Relaxed structures from a DFT study of the gas-phase reaction CoCp(CO) + C6H5OH → CoH(OC6H5)Cp(CO); second reactant: a molecular model of a phenolic hydroxyl, surface modeled: an oxidised carbon mask, or a resist

They can include metastable forms and fragments. Learned potentials proposed many of the starting structures.

A free molecule (12 C, 1 Co, 11 H and 2 O atoms, singlet), relaxed in ωB97X-D3(BJ):
26
pbc="F F F"
Co 1.133 -0.79 -0.88
C 2.197 -2.531 -0.576
H 2.518 -3.213 -1.363
C 2.97 -1.444 -0.028
H 3.959 -1.133 -0.363
C 2.191 -0.816 0.959
H 2.446 0.097 1.496
C 0.934 -1.506 1.048
H 0.103 -1.229 1.694
C 0.965 -2.595 0.136
H 0.161 -3.31 -0.039
C 1.598 -0.325 -2.538
O 1.835 -0.026 -3.605
H -0.074 -1.188 -1.559
O 0.485 0.949 -0.637
C -0.699 1.249 -0.101
C -0.911 2.593 0.287
H -0.098 3.306 0.127
C -2.115 2.994 0.854
H -2.247 4.041 1.144
C -3.155 2.078 1.056
H -4.101 2.396 1.502
C -2.959 0.752 0.672
H -3.76 0.019 0.813
C -1.752 0.336 0.102
H -1.625 -0.705 -0.202

The reactants' complex (12 C, 1 Co, 11 H and 2 O atoms, triplet), relaxed in ωB97X-D3(BJ):
26
pbc="F F F"
Co -0.224 -0.459 1.572
C -0.723 -2.201 2.807
H -0.173 -2.472 3.709
C -1.899 -1.406 2.755
H -2.391 -0.935 3.606
C -2.311 -1.314 1.394
H -3.176 -0.765 1.02
C -1.401 -2.07 0.606
H -1.467 -2.215 -0.474
C -0.415 -2.627 1.477
H 0.389 -3.31 1.196
C -0.46 1.322 1.826
O -0.759 2.408 2.027
O 1.481 -0.455 0.014
H 1.306 -1.339 -0.336
C 1.311 0.484 -0.989
C 0.736 0.149 -2.214
H 0.412 -0.878 -2.407
C 0.57 1.141 -3.184
H 0.121 0.88 -4.146
C 0.967 2.453 -2.928
H 0.832 3.227 -3.687
C 1.539 2.772 -1.693
H 1.853 3.798 -1.483
C 1.717 1.791 -0.719
H 2.165 2.023 0.25
